Relaxed structures: Cc Cu2GeS3(010) on R-3m NaLuS2(10-14)

3 cells of Cu2GeS3(010) on 4 of NaLuS2(10-14), with [101] along [1-210]; the film is strained by +3.9% and +1.1% in the plane and −1.5% along its normal. The learned potential PET-MAD placed the film on the substrate, for up to three pairs of terminations. DFT then relaxed up to 6 Å on each side of the interface, with the rest of the substrate held and the rest of the film rigid, and the same atoms of each slab alone.

The interface (48 Cu, 24 Ge, 28 Lu, 28 Na and 128 S atoms), relaxed in r2SCAN+rVV10:
256
Lattice="-7.7297 0 0 -3.8648 -15.8331 0 0 0 53.76" pbc="T T F"
S -9.658 -9.2 7.148
S -5.793 -9.2 7.148
S -5.793 -1.284 7.148
S -1.929 -1.284 7.148
Na -7.726 -11.306 7.265
Na -3.861 -11.306 7.265
Na -7.726 -3.39 7.265
Na -3.861 -3.39 7.265
S -9.66 -13.504 7.376
S -5.795 -13.504 7.376
S -5.795 -5.587 7.376
S -1.93 -5.587 7.376
Lu -7.728 -15.393 7.476
Lu -3.863 -15.393 7.476
Lu -7.728 -7.476 7.476
Lu -3.863 -7.476 7.476
S -7.728 -15.254 10.045
S -3.864 -15.254 10.045
Lu -9.661 -13.367 10.048
Lu -5.797 -13.367 10.048
Na -9.662 -9.455 10.029
Na -5.797 -9.455 10.029
S -7.728 -7.337 10.045
S -3.864 -7.337 10.045
Lu -5.797 -5.45 10.048
Lu -1.932 -5.45 10.048
Na -5.797 -1.538 10.029
Na -1.933 -1.538 10.029
S -7.729 -11.533 10.145
S -3.864 -11.533 10.145
S -7.729 -3.616 10.145
S -3.864 -3.616 10.145
S -9.662 -13.355 12.743
S -5.797 -13.355 12.743
S -5.797 -5.439 12.743
S -1.932 -5.439 12.743
Na -7.73 -15.464 12.832
Na -3.865 -15.464 12.832
Lu -7.73 -11.505 12.832
Lu -3.865 -11.505 12.832
Na -7.73 -7.547 12.832
Na -3.865 -7.547 12.832
Lu -7.73 -3.589 12.832
Lu -3.865 -3.589 12.832
S -9.662 -9.656 12.92
S -5.797 -9.656 12.92
S -5.797 -1.739 12.92
S -1.932 -1.739 12.92
S -7.73 -11.468 15.508
S -3.865 -11.468 15.508
S -7.73 -3.552 15.508
S -3.865 -3.552 15.508
Na -9.662 -13.577 15.596
Na -5.797 -13.577 15.596
Lu -9.662 -9.619 15.596
Lu -5.797 -9.619 15.596
Na -5.797 -5.66 15.596
Na -1.932 -5.66 15.596
Lu -5.797 -1.702 15.596
Lu -1.932 -1.702 15.596
S -7.73 -15.685 15.684
S -3.865 -15.685 15.684
S -7.73 -7.769 15.684
S -3.865 -7.769 15.684
S -9.662 -9.582 18.272
S -5.797 -9.582 18.272
S -5.797 -1.665 18.272
S -1.932 -1.665 18.272
Lu -7.73 -15.648 18.361
Lu -3.865 -15.648 18.361
S -9.662 -13.799 18.449
S -5.797 -13.799 18.449
Na -7.73 -11.69 18.361
Na -3.865 -11.69 18.361
Lu -7.73 -7.732 18.361
Lu -3.865 -7.732 18.361
S -5.797 -5.882 18.449
S -1.932 -5.882 18.449
Na -7.73 -3.774 18.361
Na -3.865 -3.774 18.361
S -7.734 -15.619 20.985
S -3.861 -15.62 20.983
Lu -9.663 -13.789 21.076
Lu -5.797 -13.773 21.078
Na -5.798 -9.864 21.068
S -7.733 -7.684 21.094
S -3.863 -7.683 21.091
Na -5.798 -1.84 21.058
Na -1.934 -1.847 21.082
S -7.726 -11.908 21.194
S -3.869 -11.908 21.202
Na -9.662 -9.87 21.188
Lu -5.799 -5.815 21.226
Lu -1.933 -5.819 21.159
S -7.731 -3.991 21.272
S -3.866 -3.992 21.275
S -5.796 -13.834 23.634
S -9.663 -13.912 23.681
Na -3.841 -8.159 23.84
S -1.937 -1.957 23.827
Na -7.647 -15.763 23.902
Na -3.95 -15.767 23.89
Lu -7.789 -12.097 23.859
Lu -3.805 -12.103 23.869
Na -7.752 -8.153 23.859
S -5.799 -1.847 23.904
S -5.8 -5.632 23.958
S -1.933 -5.644 24.029
Lu -7.753 -3.761 23.963
Lu -3.848 -3.763 23.963
S -9.663 -10.281 24.168
S -5.797 -10.351 24.493
Cu -9.651 -11.418 26.238
Cu -5.798 -6.488 26.272
Ge -5.817 -1.717 26.307
Cu -1.927 -1.671 26.281
S -7.701 -12.792 26.401
S -3.903 -12.781 26.433
S -7.76 -7.718 26.445
S -3.854 -7.731 26.418
Ge -5.811 -11.575 26.504
Ge -1.951 -6.636 26.53
S -7.693 -2.898 26.503
S -3.917 -2.87 26.503
S -9.664 -15.781 27.762
S -5.817 -15.819 27.929
Cu -7.743 -14.526 28.012
Cu -3.887 -14.541 27.994
S -9.677 -10.315 28.226
Cu -7.747 -9.133 28.209
Cu -3.876 -9.129 28.196
S -5.824 -5.216 28.225
S -1.951 -5.184 28.204
S -5.803 -10.29 28.268
Cu -7.756 -4.064 28.449
Cu -3.893 -4.055 28.416
Cu -5.851 -1.074 29.804
S -7.759 -13.157 29.897
S -3.859 -13.109 29.912
Ge -9.548 -11.787 29.891
Ge -1.822 -1.189 29.852
Cu -5.847 -11.845 29.974
S -3.863 -7.8 30.034
S -7.717 -7.736 30.033
Ge -5.672 -6.534 29.97
Cu -1.963 -6.54 30.022
S -7.72 -2.454 30.017
S -3.864 -2.423 30.003
S -9.685 -15.732 31.815
S -5.791 -15.691 31.799
Cu -7.779 -14.418 31.807
Ge -3.765 -14.422 31.841
S -5.82 -10.455 31.815
S -9.656 -10.414 31.799
Ge -7.63 -9.144 31.841
Cu -3.914 -9.141 31.807
S -1.955 -5.177 31.815
S -5.791 -5.136 31.799
Cu -7.779 -3.863 31.807
Ge -3.765 -3.866 31.841
S -3.884 -13.085 33.605
Cu -9.691 -11.835 33.628
Cu -5.826 -11.832 33.641
S -7.748 -7.808 33.605
Cu -5.826 -6.557 33.628
Cu -1.962 -6.555 33.641
S -3.884 -2.53 33.605
Cu -5.826 -1.277 33.641
Cu -1.961 -1.279 33.628
S -7.749 -13.088 33.664
S -3.884 -7.81 33.664
S -7.749 -2.532 33.664
Ge -7.63 -14.424 35.428
Ge -3.765 -9.147 35.428
Ge -7.63 -3.869 35.428
S -9.66 -15.689 35.471
S -5.819 -15.735 35.453
Cu -3.921 -14.417 35.462
S -9.684 -10.457 35.453
S -5.796 -10.412 35.471
Cu -7.786 -9.139 35.462
S -5.819 -5.18 35.453
S -1.931 -5.134 35.471
Cu -3.921 -3.861 35.462
S -7.723 -13.053 37.303
S -3.888 -13.094 37.319
Cu -9.711 -11.78 37.31
Ge -5.698 -11.783 37.345
S -7.752 -7.816 37.319
S -3.858 -7.775 37.303
Cu -5.846 -6.502 37.31
Ge -1.833 -6.505 37.345
S -7.723 -2.497 37.303
S -3.888 -2.538 37.319
Ge -5.698 -1.227 37.345
Cu -1.982 -1.224 37.31
S -9.681 -15.724 39.108
Cu -7.759 -14.474 39.132
Cu -3.894 -14.471 39.144
S -5.816 -10.446 39.108
Cu -7.759 -9.194 39.144
Cu -3.894 -9.196 39.132
S -1.951 -5.169 39.108
Cu -7.759 -3.918 39.132
Cu -3.894 -3.916 39.144
S -5.816 -15.726 39.168
S -9.681 -10.449 39.168
S -5.816 -5.171 39.168
Ge -9.563 -11.786 40.931
Ge -5.698 -6.508 40.931
Ge -1.833 -1.23 40.931
S -7.752 -13.096 40.956
S -3.863 -13.051 40.975
Cu -5.853 -11.778 40.966
S -7.728 -7.773 40.975
S -3.887 -7.819 40.956
Cu -1.988 -6.5 40.966
S -7.752 -2.541 40.956
S -3.863 -2.495 40.975
Cu -5.853 -1.222 40.966
S -9.694 -15.738 42.816
S -5.778 -15.69 42.807
Cu -7.787 -14.42 42.83
S -5.829 -10.46 42.816
S -9.643 -10.413 42.807
Cu -3.922 -9.142 42.83
S -1.964 -5.183 42.816
S -5.778 -5.135 42.807
Cu -7.787 -3.865 42.83
Ge -3.758 -14.407 42.85
Ge -7.623 -9.13 42.85
Ge -3.758 -3.852 42.85
S -3.875 -13.081 44.613
S -7.74 -7.803 44.613
S -3.875 -2.526 44.613
S -7.714 -13.067 44.706
Cu -9.662 -11.809 44.667
Cu -5.799 -11.766 44.708
S -3.849 -7.789 44.706
Cu -5.797 -6.531 44.667
Cu -1.934 -6.489 44.708
S -7.714 -2.512 44.706
Cu -1.932 -1.254 44.667
Cu -5.799 -1.211 44.708
Cu -3.84 -14.904 45.956
Ge -7.729 -14.826 46.013
Cu -7.705 -9.626 45.956
Ge -3.864 -9.549 46.013
Ge -7.729 -4.271 46.013
Cu -3.84 -4.348 45.956
S -5.855 -15.782 46.582
S -9.72 -10.504 46.582
S -5.855 -5.226 46.582
S -9.581 -15.769 46.653
S -5.716 -10.491 46.653
S -1.851 -5.213 46.653

The strained slab of Cc Cu2GeS3(010) alone (48 Cu, 24 Ge and 72 S atoms), relaxed in r2SCAN+rVV10:
144
Lattice="-7.7297 0 0 -3.8648 -15.8331 0 0 0 33.6" pbc="T T F"
S -7.684 -13.135 6.548
S -3.82 -7.857 6.548
S -7.684 -2.579 6.548
S -3.918 -13.147 6.607
S -7.783 -7.87 6.607
S -3.918 -2.592 6.607
Cu -9.655 -12.255 7.204
Ge -5.811 -12.201 7.197
Cu -5.79 -6.978 7.204
Ge -1.946 -6.924 7.197
Cu -1.925 -1.7 7.204
Ge -5.811 -1.646 7.197
S -9.654 -15.698 8.485
Cu -3.881 -14.467 8.492
Cu -7.73 -14.424 8.458
S -5.789 -10.42 8.485
Cu -7.746 -9.189 8.492
Cu -3.865 -9.146 8.458
S -1.925 -5.143 8.485
Cu -7.73 -3.869 8.458
Cu -3.881 -3.912 8.492
S -5.815 -15.724 8.574
S -9.68 -10.447 8.574
S -5.815 -5.169 8.574
Ge -9.549 -11.777 10.34
Cu -5.852 -11.78 10.345
Ge -5.684 -6.499 10.339
Cu -1.987 -6.503 10.345
Cu -5.852 -1.225 10.345
Ge -1.819 -1.221 10.34
S -7.755 -13.104 10.363
S -3.847 -13.051 10.374
S -7.711 -7.773 10.374
S -3.89 -7.827 10.363
S -7.755 -2.549 10.363
S -3.847 -2.495 10.374
S -9.687 -15.733 12.226
S -5.793 -15.692 12.21
Cu -7.781 -14.419 12.218
S -5.823 -10.456 12.226
S -9.658 -10.415 12.21
Cu -3.917 -9.142 12.218
S -1.958 -5.178 12.226
S -5.794 -5.137 12.21
Cu -7.781 -3.864 12.218
Ge -3.768 -14.422 12.252
Ge -7.633 -9.145 12.252
Ge -3.768 -3.867 12.252
S -3.886 -13.086 14.016
Cu -9.694 -11.836 14.039
S -7.751 -7.809 14.016
Cu -5.829 -6.558 14.039
S -3.886 -2.531 14.016
Cu -1.964 -1.28 14.039
S -7.751 -13.088 14.075
Cu -5.829 -11.833 14.052
S -3.886 -7.811 14.075
Cu -1.964 -6.556 14.052
S -7.751 -2.533 14.075
Cu -5.829 -1.278 14.052
Ge -7.633 -14.425 15.839
Ge -3.768 -9.148 15.839
Ge -7.633 -3.87 15.839
S -9.663 -15.69 15.882
S -5.822 -15.736 15.864
Cu -3.923 -14.418 15.873
S -9.687 -10.458 15.864
S -5.798 -10.413 15.882
Cu -7.788 -9.14 15.873
S -5.822 -5.181 15.864
S -1.933 -5.135 15.882
Cu -3.923 -3.862 15.873
S -7.726 -13.053 17.714
S -3.89 -13.095 17.73
Cu -9.714 -11.78 17.721
S -7.755 -7.817 17.73
S -3.861 -7.776 17.714
Cu -5.849 -6.503 17.721
S -7.726 -2.498 17.714
S -3.89 -2.539 17.73
Cu -1.984 -1.225 17.721
Ge -5.701 -11.784 17.756
Ge -1.836 -6.506 17.756
Ge -5.701 -1.228 17.756
S -9.683 -15.725 19.519
Cu -7.761 -14.475 19.543
S -5.819 -10.447 19.519
Cu -3.896 -9.197 19.543
S -1.954 -5.17 19.519
Cu -7.761 -3.919 19.543
S -5.819 -15.727 19.579
Cu -3.897 -14.472 19.555
S -9.684 -10.45 19.579
Cu -7.761 -9.194 19.555
S -5.819 -5.172 19.579
Cu -3.897 -3.917 19.555
Ge -9.565 -11.786 21.343
Ge -5.7 -6.509 21.343
Ge -1.836 -1.231 21.343
S -7.754 -13.097 21.367
S -3.866 -13.051 21.386
Cu -5.856 -11.779 21.377
S -7.731 -7.774 21.386
S -3.89 -7.819 21.367
Cu -1.991 -6.501 21.377
S -7.754 -2.542 21.367
S -3.866 -2.496 21.386
Cu -5.856 -1.223 21.377
S -9.697 -15.739 23.227
S -5.781 -15.691 23.218
Cu -7.789 -14.421 23.241
S -5.832 -10.461 23.227
S -9.646 -10.414 23.218
Cu -3.924 -9.143 23.241
S -1.967 -5.184 23.227
S -5.781 -5.136 23.218
Cu -7.789 -3.865 23.241
Ge -3.761 -14.408 23.261
Ge -7.625 -9.131 23.261
Ge -3.76 -3.853 23.261
S -3.878 -13.082 25.024
S -7.743 -7.804 25.024
S -3.878 -2.527 25.024
S -7.717 -13.068 25.117
Cu -9.664 -11.81 25.078
Cu -5.802 -11.767 25.119
S -3.852 -7.79 25.117
Cu -5.8 -6.532 25.078
Cu -1.937 -6.49 25.119
S -7.717 -2.513 25.117
Cu -1.935 -1.254 25.078
Cu -5.802 -1.212 25.119
Cu -3.843 -14.905 26.367
Ge -7.731 -14.827 26.424
Cu -7.708 -9.627 26.367
Ge -3.866 -9.55 26.424
Ge -7.731 -4.272 26.424
Cu -3.843 -4.349 26.367
S -5.857 -15.782 26.993
S -9.722 -10.505 26.993
S -5.857 -5.227 26.993
S -9.584 -15.77 27.064
S -5.719 -10.492 27.064
S -1.854 -5.214 27.064
